Relaxed structures from a DFT study of Ag on Pt's site at the 1/2⟨110⟩ 60° dislocation in Pt (Fm-3m)

They can include metastable forms and reference structures, such as a clean host or a free molecule. Learned potentials proposed many of the starting structures, and made any amorphous part.

The defect in the dipole's cell (AgPt629), relaxed in PBEsol with the first 417 atoms held:
630
Lattice="42.2779 0 -0.6929 1.1936 27.1104 0.6847 0 0 8.3149" pbc="T T T"
Pt 19.886 1.14 -0.294
Pt 40.86 10.074 -0.264
Pt 42.398 12.442 -0.335
Pt 14.929 1.365 -0.198
Pt 28.166 5.28 -0.194
Pt 23.306 5.441 -0.23
Pt 25.012 7.633 -0.173
Pt 39.349 7.726 -0.17
Pt 36.134 9.88 -0.16
Pt 41.211 3.319 -0.053
Pt 37.839 5.403 -0.083
Pt 29.799 7.508 -0.136
Pt 34.577 7.553 -0.115
Pt 31.403 9.778 -0.118
Pt 26.667 9.852 -0.117
Pt 23.578 12.271 -0.046
Pt 20.491 14.74 0.061
Pt 22.11 16.962 0.119
Pt 6.497 8.136 0.16
Pt 19.104 19.406 0.208
Pt 20.867 21.591 0.25
Pt 3.283 10.302 0.276
Pt 22.611 23.738 0.27
Pt 1.832 7.935 0.397
Pt 19.376 26.111 0.375
Pt 3.902 3.552 0.641
Pt 0.425 5.613 0.55
Pt 2.385 1.282 0.67
Pt 5.384 5.79 0.67
Pt 7.409 1.505 0.841
Pt 22.359 1.022 1.047
Pt 17.409 1.259 1.143
Pt 24.053 3.176 1.091
Pt 12.444 1.446 1.191
Pt 19.124 3.394 1.151
Pt 9.064 3.68 1.159
Pt 30.59 5.237 1.244
Pt 25.738 5.352 1.16
Pt 20.866 5.542 1.173
Pt 15.929 5.752 1.247
Pt 27.405 7.556 1.227
Pt 22.625 7.728 1.214
Pt 41.734 7.829 1.162
Pt 38.498 9.97 1.181
Pt 14.135 3.605 1.255
Pt 35.419 5.313 1.308
Pt 40.266 5.507 1.277
Pt 10.762 5.854 1.346
Pt 32.19 7.507 1.269
Pt 36.963 7.631 1.253
Pt 17.899 7.949 1.26
Pt 13.284 8.148 1.343
Pt 29.034 9.793 1.27
Pt 33.769 9.811 1.255
Pt 24.306 9.941 1.27
Pt 19.616 10.17 1.302
Pt 25.925 12.167 1.324
Pt 42.171 1.156 1.377
Pt 8.763 8.133 1.436
Pt 14.958 10.408 1.369
Pt 21.236 12.392 1.36
Pt 16.558 12.638 1.411
Pt 22.828 14.614 1.423
Pt 2.049 26.11 1.411
Pt 7.009 26.345 1.436
Pt 10.299 10.499 1.458
Pt 11.866 12.784 1.473
Pt 18.149 14.861 1.467
Pt 13.451 15.044 1.499
Pt 8.742 15.061 1.545
Pt 19.773 17.083 1.526
Pt 15.062 17.283 1.539
Pt 10.327 17.362 1.539
Pt 7.154 19.589 1.536
Pt 3.893 21.74 1.505
Pt 8.726 21.892 1.52
Pt 5.439 24.047 1.453
Pt 5.625 10.413 1.583
Pt 7.17 12.741 1.56
Pt 4.032 14.919 1.631
Pt 5.595 17.263 1.58
Pt 21.477 19.298 1.577
Pt 2.381 19.417 1.591
Pt 16.719 19.502 1.596
Pt 11.931 19.631 1.558
Pt 13.566 21.857 1.617
Pt 10.327 24.161 1.561
Pt 4.186 8.041 1.68
Pt 0.937 10.184 1.742
Pt 2.468 12.557 1.679
Pt 18.426 21.693 1.653
Pt 20.14 23.853 1.695
Pt 15.229 24.049 1.711
Pt 21.849 25.993 1.715
Pt 11.971 26.372 1.709
Pt 16.908 26.219 1.792
Pt 2.878 5.714 1.933
Pt 1.406 3.435 2.005
Pt 4.893 1.414 2.082
Pt 6.46 3.672 2.175
Pt 42.398 12.442 2.437
Pt 19.886 1.14 2.478
Pt 9.943 1.492 2.474
Pt 21.594 3.28 2.498
Pt 23.306 5.441 2.541
Pt 40.859 10.074 2.507
Pt 14.929 1.365 2.573
Pt 16.637 3.508 2.587
Pt 28.166 5.28 2.577
Pt 18.411 5.65 2.59
Pt 8.079 5.824 2.644
Pt 29.799 7.508 2.636
Pt 25.012 7.633 2.599
Pt 39.349 7.726 2.602
Pt 20.252 7.835 2.617
Pt 36.134 9.88 2.612
Pt 41.211 3.319 2.719
Pt 11.615 3.668 2.662
Pt 37.839 5.403 2.688
Pt 13.394 5.828 2.683
Pt 34.577 7.553 2.657
Pt 15.576 8.061 2.684
Pt 31.403 9.778 2.654
Pt 26.667 9.852 2.654
Pt 21.955 10.049 2.667
Pt 17.285 10.295 2.717
Pt 23.578 12.271 2.726
Pt 11.017 8.177 2.773
Pt 12.629 10.482 2.798
Pt 18.898 12.518 2.77
Pt 14.214 12.732 2.826
Pt 20.491 14.74 2.833
Pt 2.986 23.939 2.84
Pt 4.534 26.236 2.789
Pt 6.497 8.136 2.932
Pt 7.97 10.47 2.898
Pt 9.519 12.784 2.899
Pt 15.803 14.967 2.87
Pt 11.096 15.078 2.904
Pt 22.11 16.962 2.891
Pt 17.423 17.193 2.923
Pt 7.96 17.331 2.938
Pt 12.695 17.344 2.923
Pt 4.767 19.512 2.939
Pt 9.541 19.634 2.925
Pt 6.312 21.83 2.886
Pt 11.142 21.902 2.95
Pt 7.883 24.131 2.87
Pt 9.486 26.403 2.935
Pt 3.283 10.302 3.048
Pt 4.817 12.664 3.001
Pt 6.387 15.004 2.968
Pt 3.231 17.173 3.01
Pt 19.104 19.406 2.98
Pt 14.325 19.58 2.967
Pt 20.867 21.591 3.021
Pt 15.994 21.783 3.035
Pt 22.611 23.738 3.042
Pt 12.779 24.121 3.044
Pt 1.679 14.814 3.077
Pt 17.681 23.958 3.103
Pt 19.376 26.111 3.147
Pt 1.832 7.935 3.169
Pt 14.443 26.308 3.173
Pt 0.425 5.613 3.322
Pt 2.385 1.282 3.441
Pt 3.902 3.552 3.412
Pt 5.385 5.79 3.442
Pt 7.409 1.505 3.613
Pt 22.359 1.022 3.818
Pt 17.409 1.259 3.915
Pt 24.053 3.176 3.863
Pt 19.124 3.394 3.923
Pt 9.064 3.68 3.931
Pt 25.738 5.352 3.931
Pt 20.866 5.543 3.944
Pt 41.734 7.829 3.933
Pt 12.444 1.446 3.963
Pt 14.135 3.605 4.027
Pt 30.59 5.237 4.016
Pt 40.266 5.507 4.048
Pt 15.929 5.752 4.018
Pt 32.19 7.507 4.04
Pt 27.405 7.556 3.998
Pt 36.963 7.631 4.025
Pt 22.625 7.728 3.986
Pt 17.9 7.949 4.032
Pt 29.034 9.793 4.042
Pt 33.769 9.811 4.026
Pt 24.306 9.941 4.042
Pt 38.498 9.97 3.953
Pt 42.171 1.156 4.149
Pt 35.419 5.313 4.079
Pt 10.763 5.854 4.118
Pt 13.284 8.148 4.114
Pt 19.616 10.17 4.074
Pt 14.958 10.408 4.14
Pt 25.925 12.167 4.095
Pt 21.236 12.392 4.132
Pt 8.763 8.133 4.208
Pt 10.299 10.499 4.23
Pt 16.558 12.638 4.183
Pt 11.866 12.784 4.245
Pt 22.828 14.614 4.195
Pt 18.149 14.861 4.239
Pt 5.439 24.047 4.225
Pt 2.049 26.11 4.182
Pt 7.009 26.345 4.208
Pt 7.17 12.741 4.331
Pt 13.451 15.044 4.271
Pt 8.742 15.061 4.316
Pt 19.773 17.083 4.298
Pt 15.062 17.283 4.311
Pt 10.327 17.362 4.311
Pt 21.477 19.298 4.349
Pt 7.153 19.589 4.308
Pt 11.931 19.631 4.33
Pt 3.893 21.74 4.277
Pt 8.726 21.892 4.292
Pt 10.327 24.161 4.332
Pt 5.625 10.413 4.355
Pt 2.468 12.557 4.45
Pt 4.032 14.919 4.403
Pt 5.595 17.263 4.352
Pt 2.381 19.417 4.362
Pt 16.719 19.502 4.367
Pt 18.426 21.693 4.425
Pt 13.566 21.857 4.389
Pt 4.186 8.041 4.452
Pt 0.937 10.184 4.514
Pt 20.14 23.853 4.467
Pt 15.229 24.049 4.482
Pt 21.849 25.992 4.487
Pt 11.971 26.372 4.48
Pt 16.908 26.219 4.564
Pt 2.878 5.714 4.705
Pt 1.406 3.435 4.777
Pt 4.894 1.414 4.854
Pt 6.46 3.672 4.947
Pt 19.886 1.14 5.25
Pt 9.943 1.492 5.246
Pt 42.398 12.442 5.208
Pt 14.929 1.365 5.345
Pt 21.594 3.28 5.27
Pt 28.166 5.28 5.349
Pt 23.306 5.441 5.313
Pt 40.859 10.074 5.279
Pt 16.638 3.508 5.359
Pt 11.615 3.668 5.433
Pt 18.412 5.65 5.362
Pt 8.079 5.824 5.416
Pt 29.799 7.508 5.408
Pt 25.012 7.633 5.37
Pt 34.577 7.553 5.428
Pt 39.349 7.726 5.373
Pt 20.252 7.835 5.389
Pt 31.403 9.778 5.425
Pt 26.667 9.852 5.426
Pt 36.134 9.88 5.384
Pt 21.955 10.049 5.439
Pt 41.211 3.319 5.491
Pt 37.839 5.403 5.46
Pt 13.394 5.828 5.455
Pt 15.576 8.061 5.456
Pt 11.017 8.177 5.545
Pt 17.285 10.295 5.489
Pt 23.578 12.271 5.498
Pt 18.898 12.518 5.542
Pt 12.629 10.482 5.569
Pt 14.214 12.732 5.597
Pt 20.491 14.74 5.604
Pt 15.803 14.967 5.641
Pt 2.986 23.939 5.612
Pt 7.883 24.131 5.642
Pt 4.534 26.236 5.56
Pt 6.497 8.136 5.703
Pt 7.97 10.47 5.67
Pt 9.519 12.784 5.67
Pt 6.387 15.004 5.739
Pt 11.096 15.078 5.675
Pt 22.11 16.962 5.663
Pt 17.423 17.193 5.695
Pt 7.96 17.331 5.71
Pt 12.695 17.344 5.695
Pt 4.767 19.512 5.711
Pt 9.541 19.634 5.697
Pt 14.325 19.58 5.739
Pt 6.312 21.83 5.658
Pt 11.142 21.902 5.722
Pt 9.486 26.403 5.706
Pt 3.283 10.302 5.819
Pt 4.817 12.664 5.772
Pt 1.679 14.814 5.848
Pt 3.231 17.173 5.782
Pt 19.104 19.406 5.751
Pt 20.867 21.591 5.793
Pt 15.994 21.783 5.807
Pt 22.61 23.738 5.813
Pt 12.779 24.121 5.815
Pt 1.832 7.935 5.94
Pt 17.68 23.958 5.875
Pt 19.376 26.111 5.919
Pt 14.443 26.308 5.944
Pt 0.425 5.613 6.093
Pt 2.385 1.282 6.213
Pt 3.902 3.552 6.184
Pt 5.385 5.79 6.213
Pt 7.409 1.505 6.384
Pt 22.359 1.022 6.59
Pt 24.053 3.176 6.634
Pt 17.409 1.259 6.687
Pt 12.444 1.446 6.735
Pt 19.124 3.394 6.695
Pt 9.064 3.68 6.702
Pt 25.738 5.352 6.703
Pt 20.866 5.543 6.716
Pt 41.734 7.829 6.705
Pt 38.498 9.97 6.725
Pt 14.135 3.605 6.798
Pt 30.59 5.237 6.788
Pt 40.266 5.507 6.82
Pt 15.929 5.752 6.79
Pt 32.19 7.507 6.812
Pt 27.405 7.556 6.77
Pt 36.963 7.631 6.797
Pt 22.625 7.728 6.758
Pt 17.9 7.949 6.803
Pt 29.034 9.793 6.814
Pt 33.769 9.811 6.798
Pt 24.306 9.941 6.814
Pt 19.616 10.17 6.846
Pt 42.171 1.156 6.921
Pt 35.419 5.313 6.851
Pt 10.762 5.854 6.889
Pt 13.284 8.148 6.886
Pt 14.958 10.408 6.912
Pt 25.925 12.167 6.867
Pt 21.236 12.392 6.904
Pt 8.763 8.133 6.98
Pt 10.299 10.499 7.002
Pt 16.558 12.638 6.954
Pt 11.866 12.784 7.017
Pt 22.828 14.614 6.966
Pt 18.149 14.861 7.011
Pt 13.451 15.044 7.042
Pt 3.893 21.74 7.048
Pt 5.439 24.047 6.996
Pt 2.049 26.11 6.954
Pt 7.009 26.345 6.979
Pt 5.625 10.413 7.126
Pt 7.17 12.741 7.103
Pt 8.742 15.061 7.088
Pt 19.773 17.083 7.07
Pt 5.595 17.263 7.123
Pt 15.062 17.283 7.083
Pt 10.327 17.362 7.083
Pt 21.477 19.298 7.12
Pt 2.381 19.417 7.134
Pt 16.719 19.502 7.139
Pt 7.153 19.589 7.08
Pt 11.931 19.631 7.101
Pt 8.726 21.892 7.063
Pt 10.327 24.161 7.104
Pt 4.186 8.041 7.224
Pt 2.468 12.557 7.222
Pt 4.032 14.919 7.174
Pt 18.426 21.693 7.196
Pt 13.566 21.857 7.16
Pt 20.14 23.853 7.239
Pt 0.937 10.184 7.286
Pt 15.229 24.049 7.254
Pt 21.849 25.992 7.259
Pt 16.908 26.219 7.336
Pt 11.971 26.372 7.252
Pt 1.406 3.435 7.549
Pt 2.878 5.714 7.477
Pt 4.893 1.414 7.625
Pt 6.46 3.672 7.718
Pt 9.943 1.492 8.018
Pt 21.594 3.28 8.042
Pt 16.637 3.508 8.131
Pt 18.411 5.65 8.134
Pt 11.615 3.668 8.205
Pt 8.079 5.824 8.187
Pt 13.393 5.828 8.227
Pt 20.252 7.835 8.16
Pt 15.576 8.061 8.227
Pt 21.955 10.049 8.211
Pt 11.017 8.177 8.317
Pt 17.285 10.295 8.261
Pt 12.629 10.482 8.341
Pt 18.898 12.518 8.314
Pt 4.533 26.236 8.332
Pt 7.97 10.47 8.442
Pt 14.214 12.732 8.369
Pt 9.519 12.784 8.442
Pt 15.803 14.967 8.413
Pt 11.096 15.078 8.447
Pt 6.312 21.83 8.429
Pt 2.986 23.939 8.384
Pt 7.883 24.131 8.414
Pt 4.817 12.664 8.544
Pt 6.387 15.004 8.511
Pt 17.423 17.193 8.467
Pt 7.96 17.331 8.482
Pt 12.695 17.344 8.467
Pt 4.767 19.512 8.483
Pt 9.541 19.634 8.468
Pt 14.325 19.58 8.511
Pt 11.142 21.902 8.493
Pt 9.485 26.403 8.478
Pt 1.679 14.814 8.62
Pt 3.231 17.173 8.554
Pt 15.994 21.783 8.578
Pt 17.68 23.958 8.647
Pt 12.779 24.121 8.587
Pt 14.443 26.308 8.716
Pt 24.824 0.917 -0.369
Pt 29.763 0.774 -0.277
Pt 26.503 3.089 -0.286
Pt 39.261 14.59 -0.261
Pt 37.698 12.224 -0.211
Pt 31.41 2.979 -0.127
Pt 33.006 5.25 -0.095
Pt 28.276 12.094 -0.077
Pt 32.985 12.078 -0.123
Pt 29.859 14.353 -0.051
Pt 34.558 14.394 -0.141
Pt 34.726 0.796 0.003
Pt 39.686 1.033 0.013
Pt 36.293 3.097 -0.027
Pt 25.168 14.496 0.011
Pt 31.427 16.631 -0.039
Pt 32.964 18.979 -0.008
Pt 26.769 16.728 0.054
Pt 28.446 18.991 0.08
Pt 30.949 21.288 0.098
Pt 23.829 19.183 0.162
Pt 25.806 21.383 0.173
Pt 27.604 23.535 0.171
Pt 29.292 25.699 0.238
Pt 32.671 23.474 0.279
Pt 24.325 25.875 0.279
Pt 34.331 25.629 0.619
Pt 36.328 21.351 0.794
Pt 37.826 23.586 0.801
Pt 42.8 23.825 0.781
Pt 39.348 25.86 0.76
Pt 41.308 21.532 0.873
Pt 27.286 0.833 1.025
Pt 39.897 19.212 1.023
Pt 40.05 12.33 1.114
Pt 41.608 14.703 1.06
Pt 38.445 16.85 1.14
Pt 28.955 3.019 1.157
Pt 35.342 12.136 1.225
Pt 36.913 14.478 1.189
Pt 35.225 19.002 1.248
Pt 32.251 0.737 1.284
Pt 33.851 3.009 1.334
Pt 30.63 12.059 1.29
Pt 32.207 14.349 1.295
Pt 33.763 16.653 1.293
Pt 37.195 0.904 1.411
Pt 38.745 3.202 1.355
Pt 27.513 14.404 1.368
Pt 29.098 16.656 1.397
Pt 30.711 18.961 1.423
Pt 24.441 16.838 1.476
Pt 26.152 19.072 1.51
Pt 28.316 21.309 1.518
Pt 30.115 23.48 1.542
Pt 33.6 21.308 1.555
Pt 23.32 21.482 1.602
Pt 25.095 23.626 1.606
Pt 26.802 25.772 1.622
Pt 0.869 17.07 1.683
Pt 31.782 25.669 1.742
Pt 35.252 23.449 2.069
Pt 36.83 25.719 2.131
Pt 41.836 25.987 2.124
Pt 40.321 23.707 2.192
Pt 42.276 19.314 2.336
Pt 38.85 21.429 2.272
Pt 24.824 0.916 2.403
Pt 40.792 16.961 2.446
Pt 29.756 0.778 2.496
Pt 26.502 3.089 2.486
Pt 39.262 14.59 2.51
Pt 37.534 19.11 2.508
Pt 31.41 2.98 2.646
Pt 32.985 12.076 2.649
Pt 37.698 12.225 2.56
Pt 34.56 14.392 2.632
Pt 36.106 16.731 2.604
Pt 36.292 3.094 2.744
Pt 33.006 5.249 2.676
Pt 28.276 12.093 2.695
Pt 29.86 14.354 2.721
Pt 31.429 16.637 2.734
Pt 34.722 0.79 2.774
Pt 39.68 1.031 2.784
Pt 25.168 14.496 2.783
Pt 26.769 16.727 2.826
Pt 32.967 18.99 2.754
Pt 28.444 18.988 2.854
Pt 23.828 19.182 2.934
Pt 30.943 21.288 2.861
Pt 25.791 21.381 2.948
Pt 1.464 21.637 2.916
Pt 27.591 23.533 2.943
Pt 32.648 23.467 3.048
Pt 29.279 25.698 3.009
Pt 24.324 25.875 3.051
Pt 34.319 25.623 3.393
Pt 39.337 25.856 3.529
Pt 36.336 21.344 3.572
Pt 41.311 21.532 3.642
Pt 37.817 23.582 3.572
Pt 42.8 23.826 3.552
Pt 27.286 0.833 3.798
Pt 41.608 14.703 3.832
Pt 39.898 19.208 3.79
Pt 28.954 3.021 3.928
Pt 40.05 12.33 3.886
Pt 38.446 16.844 3.91
Pt 35.342 12.135 3.996
Pt 36.913 14.476 3.959
Pt 35.227 18.999 4.034
Pt 32.254 0.734 4.057
Pt 33.851 3.008 4.105
Pt 38.745 3.203 4.125
Pt 30.63 12.06 4.062
Pt 27.513 14.404 4.14
Pt 32.207 14.351 4.066
Pt 33.762 16.655 4.061
Pt 37.196 0.904 4.182
Pt 29.098 16.656 4.169
Pt 24.442 16.838 4.248
Pt 30.712 18.963 4.197
Pt 26.152 19.072 4.283
Pt 28.32 21.309 4.283
Pt 33.6 21.305 4.302
Pt 30.11 23.48 4.314
Pt 23.321 21.483 4.376
Pt 25.095 23.626 4.38
Pt 26.802 25.772 4.396
Pt 0.869 17.07 4.455
Pt 31.774 25.676 4.5
Pt 35.251 23.431 4.854
Pt 36.831 25.716 4.902
Pt 41.837 25.988 4.894
Pt 38.875 21.429 5.034
Pt 40.327 23.711 4.962
Pt 42.275 19.315 5.108
Pt 24.824 0.917 5.175
Pt 40.791 16.961 5.219
Pt 29.762 0.776 5.272
Pt 26.503 3.089 5.258
Pt 37.698 12.223 5.332
Pt 39.261 14.588 5.282
Pt 37.546 19.098 5.275
Pt 31.41 2.979 5.417
Pt 33.006 5.249 5.448
Pt 32.985 12.078 5.421
Pt 34.558 14.393 5.404
Pt 36.107 16.714 5.371
Pt 34.727 0.794 5.544
Pt 36.292 3.096 5.515
Pt 28.276 12.093 5.466
Pt 29.86 14.354 5.493
Pt 31.427 16.636 5.508
Pt 32.969 18.984 5.52
Pt 39.688 1.036 5.554
Pt 25.169 14.496 5.554
Pt 26.77 16.728 5.597
Pt 28.447 18.991 5.627
Pt 30.95 21.292 5.628
Pt 23.829 19.183 5.706
Pt 25.809 21.383 5.722
Pt 1.468 21.638 5.687
Pt 27.603 23.535 5.716
Pt 32.645 23.484 5.817
Pt 29.288 25.7 5.784
Pt 24.324 25.875 5.823
Pt 34.335 25.621 6.164
Pt 36.405 21.327 6.35
Pt 37.835 23.59 6.341
Pt 42.802 23.826 6.324
Pt 39.352 25.865 6.299
Pt 41.315 21.533 6.416
Pt 27.288 0.833 6.57
Pt 41.608 14.703 6.604
Pt 39.898 19.211 6.566
Pt 28.954 3.02 6.7
Pt 40.05 12.33 6.658
Pt 36.913 14.473 6.732
Pt 38.444 16.845 6.684
Pt 32.257 0.734 6.826
Pt 30.63 12.059 6.833
Pt 35.342 12.135 6.768
Pt 32.207 14.351 6.838
Pt 33.76 16.664 6.835
Pt 35.245 18.98 6.79
Pt 33.851 3.01 6.876
Pt 38.746 3.203 6.898
Pt 27.512 14.405 6.911
Pt 29.098 16.659 6.941
Pt 37.207 0.912 6.954
Pt 24.442 16.838 7.019
Pt 30.722 18.971 6.965
Pt 26.153 19.072 7.054
Pt 28.353 21.314 7.058
Ag 33.654 21.303 7.083
Pt 23.325 21.484 7.146
Pt 30.129 23.48 7.088
Pt 0.869 17.07 7.227
Pt 25.1 23.628 7.15
Pt 26.806 25.773 7.166
Pt 31.796 25.657 7.281
Pt 35.306 23.472 7.615
Pt 40.329 23.712 7.734
Pt 36.864 25.744 7.673
Pt 41.842 25.989 7.667
Pt 38.866 21.433 7.818
Pt 42.275 19.315 7.88
Pt 40.791 16.962 7.99
Pt 36.106 16.72 8.15
Pt 37.54 19.11 8.054
Pt 1.467 21.637 8.46
